Relaxed structures from a DFT study of these cases:
- the reaction Ni* + CH3COOH(g) → Ni(CH3COO)* + H* (on O) at a top Ni atom (originally bonded to 5 O) on bare NiO(100)
- a top Ni atom (originally bonded to 5 O) carrying 1 CH3COO (the surface has 1 H on its O atoms) on bare NiO(100)

They can include metastable forms and reference structures, such as a clean host or a free molecule. Learned potentials proposed many of the starting structures, and made any amorphous part.

A slab (C2H4Ni80O82), relaxed in r2SCAN+rVV10 with the first 64 atoms held:
168
Lattice="11.7531 0 0 2.9383 11.7208 0 0 0 27.5" pbc="T T F"
O 0 0.001 6
O 2.938 0.001 6
O 5.876 0.001 6
O 8.815 0.001 6
Ni 1.469 1.471 6.013
Ni 4.407 1.471 6.012
Ni 7.346 1.471 6.012
Ni 10.284 1.471 6.012
O 2.938 2.932 6
O 5.876 2.932 6
O 8.815 2.932 6
O 11.753 2.932 6
Ni 1.469 4.401 6.013
Ni 4.407 4.401 6.013
Ni 7.346 4.401 6.013
Ni 10.284 4.401 6.013
O 2.938 5.862 6
O 5.876 5.862 6
O 8.815 5.862 6
O 11.753 5.862 6
Ni 4.407 7.331 6.013
Ni 7.346 7.331 6.013
Ni 10.284 7.331 6.013
Ni 13.222 7.331 6.013
O 2.938 8.792 6
O 5.877 8.792 6
O 8.815 8.792 6
O 11.753 8.792 6
Ni 4.407 10.261 6.013
Ni 7.346 10.261 6.013
Ni 10.284 10.261 6.013
Ni 13.222 10.261 6.013
Ni 2.938 2.915 8.049
Ni 5.877 2.915 8.049
Ni 8.815 2.915 8.049
Ni 11.753 2.915 8.049
Ni 2.938 5.845 8.049
Ni 5.877 5.845 8.049
Ni 8.815 5.845 8.049
Ni 11.753 5.845 8.049
Ni 2.938 8.775 8.049
Ni 5.877 8.775 8.049
Ni 8.815 8.775 8.049
Ni 11.753 8.775 8.049
Ni 2.938 11.705 8.049
Ni 5.876 11.705 8.049
Ni 8.815 11.705 8.049
Ni 11.753 11.705 8.049
O 1.469 1.448 8.062
O 4.407 1.448 8.061
O 7.346 1.448 8.061
O 10.284 1.448 8.062
O 1.469 4.378 8.062
O 4.407 4.378 8.062
O 7.346 4.378 8.062
O 10.284 4.378 8.062
O 4.407 7.308 8.062
O 7.346 7.308 8.062
O 10.284 7.308 8.062
O 13.222 7.308 8.062
O 4.407 10.238 8.062
O 7.346 10.238 8.062
O 10.284 10.238 8.062
O 13.222 10.238 8.062
Ni 1.47 1.441 10.131
Ni 4.405 1.442 10.132
Ni 7.345 1.442 10.129
Ni 10.284 1.439 10.128
O 2.937 2.91 10.134
O 5.874 2.907 10.132
O 8.818 2.905 10.125
O 11.755 2.909 10.131
Ni 1.469 4.37 10.132
Ni 4.41 4.368 10.14
Ni 7.346 4.371 10.127
Ni 10.284 4.372 10.129
O 2.939 5.838 10.14
O 5.871 5.837 10.128
O 8.816 5.837 10.126
O 11.758 5.838 10.132
Ni 4.409 7.306 10.142
Ni 7.345 7.303 10.127
Ni 10.283 7.302 10.128
Ni 13.223 7.303 10.136
O 2.937 8.763 10.137
O 5.873 8.766 10.132
O 8.816 8.769 10.125
O 11.756 8.765 10.131
Ni 4.406 10.231 10.134
Ni 7.344 10.232 10.13
Ni 10.283 10.234 10.128
Ni 13.225 10.231 10.131
O 2.938 11.696 10.129
O 5.875 11.697 10.131
O 8.814 11.698 10.128
O 11.754 11.695 10.127
O 1.463 1.437 12.197
O 4.406 1.436 12.2
O 7.347 1.431 12.192
O 10.284 1.432 12.194
Ni 2.941 2.9 12.224
Ni 5.876 2.9 12.212
Ni 8.815 2.894 12.207
Ni 11.748 2.893 12.204
O 1.482 4.387 12.212
O 4.393 4.367 12.242
O 7.356 4.357 12.183
O 10.286 4.364 12.195
Ni 2.957 5.821 12.189
Ni 5.877 5.828 12.204
Ni 8.813 5.83 12.205
Ni 11.749 5.831 12.217
O 4.388 7.281 12.247
O 7.354 7.304 12.184
O 10.285 7.299 12.194
O 13.238 7.273 12.224
Ni 2.942 8.753 12.234
Ni 5.874 8.756 12.215
Ni 8.813 8.764 12.207
Ni 11.749 8.762 12.204
O 4.406 10.226 12.203
O 7.346 10.231 12.193
O 10.284 10.227 12.194
O 13.218 10.223 12.199
Ni 2.938 11.686 12.212
Ni 5.875 11.69 12.213
Ni 8.813 11.693 12.209
Ni 11.752 11.688 12.208
Ni 1.47 1.403 14.248
Ni 7.346 1.411 14.246
Ni 10.275 1.405 14.245
O 5.903 2.858 14.245
Ni 1.389 4.278 14.243
Ni 7.355 4.341 14.234
Ni 10.26 4.344 14.244
O 5.937 5.81 14.192
Ni 7.351 7.282 14.237
Ni 10.259 7.279 14.244
O 5.906 8.774 14.24
Ni 7.347 10.215 14.245
Ni 10.271 10.218 14.246
Ni 13.222 10.22 14.249
Ni 4.404 1.422 14.252
O 2.918 2.881 14.258
O 8.816 2.876 14.257
O 11.728 2.866 14.252
O 8.814 5.816 14.253
O 11.722 5.817 14.267
Ni 13.143 7.349 14.268
O 2.916 8.76 14.27
O 8.817 8.75 14.256
O 11.726 8.763 14.254
Ni 4.407 10.204 14.255
O 2.937 11.677 14.26
O 5.877 11.679 14.258
O 8.813 11.679 14.257
O 11.748 11.674 14.259
Ni 4.481 4.323 14.364
O 2.757 5.83 14.449
Ni 4.474 7.317 14.383
H 3.02 5.717 15.382
O 4.397 4.747 16.352
O 4.572 6.998 16.363
C 4.695 5.859 16.896
H 6.25 5.427 18.264
C 5.223 5.799 18.305
H 5.219 6.781 18.769
H 4.647 5.086 18.892

A slab (C2H4Ni80O82), relaxed in r2SCAN+rVV10 with the first 64 atoms held:
168
Lattice="11.7531 0 0 2.9383 11.7208 0 0 0 27.5" pbc="T T F"
O 0 0.001 6
O 2.938 0.001 6
O 5.876 0.001 6
O 8.815 0.001 6
Ni 1.469 1.471 6.013
Ni 4.407 1.471 6.012
Ni 7.346 1.471 6.012
Ni 10.284 1.471 6.012
O 2.938 2.932 6
O 5.876 2.932 6
O 8.815 2.932 6
O 11.753 2.932 6
Ni 1.469 4.401 6.013
Ni 4.407 4.401 6.013
Ni 7.346 4.401 6.013
Ni 10.284 4.401 6.013
O 2.938 5.862 6
O 5.876 5.862 6
O 8.815 5.862 6
O 11.753 5.862 6
Ni 4.407 7.331 6.013
Ni 7.346 7.331 6.013
Ni 10.284 7.331 6.013
Ni 13.222 7.331 6.013
O 2.938 8.792 6
O 5.877 8.792 6
O 8.815 8.792 6
O 11.753 8.792 6
Ni 4.407 10.261 6.013
Ni 7.346 10.261 6.013
Ni 10.284 10.261 6.013
Ni 13.222 10.261 6.013
Ni 2.938 2.915 8.049
Ni 5.877 2.915 8.049
Ni 8.815 2.915 8.049
Ni 11.753 2.915 8.049
Ni 2.938 5.845 8.049
Ni 5.877 5.845 8.049
Ni 8.815 5.845 8.049
Ni 11.753 5.845 8.049
Ni 2.938 8.775 8.049
Ni 5.877 8.775 8.049
Ni 8.815 8.775 8.049
Ni 11.753 8.775 8.049
Ni 2.938 11.705 8.049
Ni 5.876 11.705 8.049
Ni 8.815 11.705 8.049
Ni 11.753 11.705 8.049
O 1.469 1.448 8.062
O 4.407 1.448 8.061
O 7.346 1.448 8.061
O 10.284 1.448 8.062
O 1.469 4.378 8.062
O 4.407 4.378 8.062
O 7.346 4.378 8.062
O 10.284 4.378 8.062
O 4.407 7.308 8.062
O 7.346 7.308 8.062
O 10.284 7.308 8.062
O 13.222 7.308 8.062
O 4.407 10.238 8.062
O 7.346 10.238 8.062
O 10.284 10.238 8.062
O 13.222 10.238 8.062
Ni 1.473 1.443 10.133
Ni 4.406 1.444 10.135
Ni 7.344 1.442 10.131
Ni 10.285 1.44 10.128
O 2.938 2.904 10.131
O 5.877 2.904 10.131
O 8.817 2.905 10.125
O 11.752 2.903 10.126
Ni 1.469 4.37 10.128
Ni 4.408 4.369 10.141
Ni 7.345 4.369 10.127
Ni 10.285 4.371 10.127
O 2.94 5.84 10.129
O 5.877 5.842 10.128
O 8.813 5.841 10.13
O 11.752 5.839 10.127
Ni 4.403 7.298 10.138
Ni 7.348 7.299 10.127
Ni 10.285 7.305 10.129
Ni 13.223 7.304 10.13
O 2.944 8.769 10.136
O 5.877 8.771 10.13
O 8.809 8.77 10.134
O 11.751 8.77 10.128
Ni 4.405 10.234 10.133
Ni 7.346 10.235 10.136
Ni 10.284 10.233 10.13
Ni 13.223 10.231 10.131
O 2.943 11.693 10.132
O 5.877 11.69 10.138
O 8.81 11.693 10.135
O 11.753 11.696 10.128
O 1.468 1.427 12.199
O 4.407 1.426 12.205
O 7.347 1.432 12.194
O 10.287 1.432 12.194
Ni 2.945 2.909 12.223
Ni 5.871 2.908 12.221
Ni 8.817 2.896 12.206
Ni 11.754 2.896 12.207
O 1.457 4.359 12.184
O 4.407 4.356 12.216
O 7.363 4.362 12.183
O 10.285 4.366 12.189
Ni 2.94 5.82 12.201
Ni 5.872 5.816 12.204
Ni 8.819 5.825 12.202
Ni 11.754 5.83 12.208
O 4.426 7.316 12.241
O 7.334 7.328 12.207
O 10.279 7.301 12.196
O 13.214 7.304 12.189
Ni 5.866 8.738 12.163
Ni 2.941 8.752 12.23
Ni 8.816 8.765 12.22
Ni 11.753 8.763 12.209
O 4.437 10.202 12.231
O 7.314 10.196 12.24
O 10.279 10.229 12.201
O 13.224 10.231 12.196
Ni 2.939 11.689 12.207
Ni 5.878 11.693 12.229
Ni 8.814 11.694 12.212
Ni 11.753 11.691 12.211
Ni 7.35 1.428 14.248
Ni 10.281 1.421 14.245
Ni 1.468 4.34 14.241
Ni 7.346 4.33 14.237
Ni 10.293 4.34 14.241
O 2.856 5.809 14.19
O 5.964 5.824 14.191
O 8.843 5.807 14.246
Ni 7.41 7.221 14.237
Ni 10.301 7.275 14.246
Ni 13.217 7.278 14.241
Ni 10.298 10.212 14.25
Ni 13.215 10.206 14.248
Ni 1.473 1.436 14.252
Ni 4.408 1.459 14.259
O 2.922 2.873 14.255
O 5.898 2.871 14.252
O 8.825 2.884 14.254
O 11.747 2.882 14.256
O 11.744 5.814 14.253
O 8.812 8.749 14.276
O 11.749 8.749 14.26
O 2.936 8.775 14.262
Ni 4.354 10.261 14.269
Ni 7.4 10.274 14.286
O 2.931 11.69 14.253
O 5.877 11.674 14.283
O 8.826 11.686 14.258
O 11.754 11.678 14.261
Ni 4.409 4.402 14.408
Ni 4.354 7.167 14.362
O 5.919 8.798 14.615
H 5.787 8.615 15.561
O 4.508 7.002 16.324
O 4.447 4.739 16.371
C 4.531 5.871 16.911
C 4.665 5.918 18.414
H 5.558 6.485 18.682
H 4.719 4.917 18.832
H 3.811 6.451 18.834

A slab (C2H4Ni80O82), relaxed in r2SCAN+rVV10 with the first 64 atoms held:
168
Lattice="11.7531 0 0 2.9383 11.7208 0 0 0 27.5" pbc="T T F"
O 0 0.001 6
O 2.938 0.001 6
O 5.876 0.001 6
O 8.815 0.001 6
Ni 1.469 1.471 6.013
Ni 4.407 1.471 6.012
Ni 7.346 1.471 6.012
Ni 10.284 1.471 6.012
O 2.938 2.932 6
O 5.876 2.932 6
O 8.815 2.932 6
O 11.753 2.932 6
Ni 1.469 4.401 6.013
Ni 4.407 4.401 6.013
Ni 7.346 4.401 6.013
Ni 10.284 4.401 6.013
O 2.938 5.862 6
O 5.876 5.862 6
O 8.815 5.862 6
O 11.753 5.862 6
Ni 4.407 7.331 6.013
Ni 7.346 7.331 6.013
Ni 10.284 7.331 6.013
Ni 13.222 7.331 6.013
O 2.938 8.792 6
O 5.877 8.792 6
O 8.815 8.792 6
O 11.753 8.792 6
Ni 4.407 10.261 6.013
Ni 7.346 10.261 6.013
Ni 10.284 10.261 6.013
Ni 13.222 10.261 6.013
Ni 2.938 2.915 8.049
Ni 5.877 2.915 8.049
Ni 8.815 2.915 8.049
Ni 11.753 2.915 8.049
Ni 2.938 5.845 8.049
Ni 5.877 5.845 8.049
Ni 8.815 5.845 8.049
Ni 11.753 5.845 8.049
Ni 2.938 8.775 8.049
Ni 5.877 8.775 8.049
Ni 8.815 8.775 8.049
Ni 11.753 8.775 8.049
Ni 2.938 11.705 8.049
Ni 5.876 11.705 8.049
Ni 8.815 11.705 8.049
Ni 11.753 11.705 8.049
O 1.469 1.448 8.062
O 4.407 1.448 8.061
O 7.346 1.448 8.061
O 10.284 1.448 8.062
O 1.469 4.378 8.062
O 4.407 4.378 8.062
O 7.346 4.378 8.062
O 10.284 4.378 8.062
O 4.407 7.308 8.062
O 7.346 7.308 8.062
O 10.284 7.308 8.062
O 13.222 7.308 8.062
O 4.407 10.238 8.062
O 7.346 10.238 8.062
O 10.284 10.238 8.062
O 13.222 10.238 8.062
Ni 1.468 1.438 10.135
Ni 4.41 1.439 10.132
Ni 7.346 1.442 10.132
Ni 10.284 1.44 10.131
O 2.936 2.904 10.129
O 5.871 2.903 10.133
O 8.817 2.904 10.127
O 11.759 2.904 10.133
Ni 1.467 4.374 10.128
Ni 4.412 4.376 10.137
Ni 7.345 4.37 10.129
Ni 10.283 4.369 10.129
O 2.936 5.83 10.127
O 5.876 5.834 10.126
O 8.817 5.836 10.126
O 11.754 5.833 10.128
Ni 4.407 7.304 10.141
Ni 7.345 7.303 10.128
Ni 10.283 7.303 10.127
Ni 13.224 7.304 10.128
O 2.937 8.77 10.131
O 5.877 8.77 10.131
O 8.816 8.77 10.126
O 11.751 8.768 10.126
Ni 4.409 10.228 10.135
Ni 7.342 10.23 10.133
Ni 10.284 10.233 10.128
Ni 13.224 10.231 10.131
O 2.946 11.702 10.136
O 5.875 11.704 10.136
O 8.81 11.7 10.132
O 11.754 11.697 10.128
O 7.345 1.43 12.196
O 10.291 1.431 12.201
O 1.501 1.463 12.237
O 4.38 1.457 12.226
Ni 2.949 2.907 12.163
Ni 5.875 2.905 12.226
Ni 8.815 2.895 12.209
Ni 11.752 2.893 12.221
O 1.481 4.332 12.209
O 4.389 4.336 12.238
O 7.354 4.356 12.187
O 10.288 4.36 12.195
Ni 2.942 5.835 12.207
Ni 5.875 5.834 12.2
Ni 8.813 5.828 12.207
Ni 11.749 5.831 12.2
O 4.408 7.295 12.217
O 7.356 7.302 12.186
O 10.284 7.296 12.19
O 13.208 7.298 12.186
Ni 2.945 8.747 12.224
Ni 5.868 8.747 12.226
Ni 8.814 8.761 12.208
Ni 11.751 8.761 12.207
O 4.406 10.231 12.206
O 7.345 10.233 12.199
O 10.282 10.23 12.194
O 13.222 10.228 12.195
Ni 2.94 11.683 12.213
Ni 5.875 11.682 12.225
Ni 8.815 11.688 12.209
Ni 11.754 11.687 12.212
Ni 7.352 1.415 14.248
Ni 7.349 4.341 14.24
Ni 10.266 4.345 14.245
Ni 1.404 4.4 14.245
O 2.852 5.803 14.195
O 5.958 5.818 14.189
O 11.726 5.821 14.245
Ni 7.349 7.281 14.241
Ni 10.275 7.28 14.241
Ni 13.221 7.29 14.238
Ni 10.287 10.199 14.245
Ni 13.217 10.194 14.247
Ni 1.417 1.35 14.279
Ni 4.46 1.363 14.26
Ni 10.27 1.409 14.25
O 5.878 2.856 14.259
O 8.819 2.879 14.26
O 11.755 2.882 14.277
O 8.824 5.813 14.253
O 8.822 8.746 14.256
O 11.743 8.743 14.256
O 2.918 8.757 14.257
O 5.893 8.756 14.26
Ni 4.407 10.166 14.257
Ni 7.343 10.186 14.25
O 2.927 11.664 14.259
O 5.877 11.677 14.279
O 8.823 11.661 14.255
O 11.752 11.67 14.262
Ni 4.459 4.47 14.365
Ni 4.406 7.235 14.411
O 2.895 2.832 14.613
H 3.029 3.003 15.561
O 4.309 4.63 16.327
O 4.372 6.894 16.373
C 4.286 5.761 16.913
C 4.151 5.744 18.417
H 3.283 6.338 18.707
H 4.056 4.73 18.796
H 5.026 6.223 18.858
